Relaxed surfaces of Ca4AlSi3 (Imm2)

Miller indices refer to the conventional cell with roughly a = 4.5 Å, b = 8.1 Å, c = 10.9 Å. A slab's termination, or an adsorbate's site, needn't be the most stable one. Unless it was free, the lattice is the bulk crystal's, which may come from another functional.

A (001) slab (3 Al, 12 Ca and 9 Si atoms), relaxed in r2SCAN with the first 8 atoms held:
24
Lattice="4.5629 0 0 0 8.0128 0 0 0 28.9423" pbc="T T F"
Ca 2.281 2.049 12.953
Ca 2.281 5.964 12.953
Al 0 0 13.717
Si 0 4.006 13.778
Si 0 2.016 15.223
Si 0 5.997 15.223
Ca 2.281 4.006 15.944
Ca 2.281 0 15.989
Ca 0 1.924 7.572
Ca 0 6.089 7.572
Al 2.281 4.006 8.198
Si 2.281 0 8.364
Si 2.281 2.013 9.774
Si 2.281 5.999 9.774
Ca 0 0 10.512
Ca 0 4.006 10.535
Ca 0 1.96 18.398
Ca 0 6.053 18.398
Si 2.281 0 19.216
Al 2.281 4.006 19.163
Si 2.281 1.976 20.677
Si 2.281 6.037 20.677
Ca 0 0 21.367
Ca 0 4.006 21.363
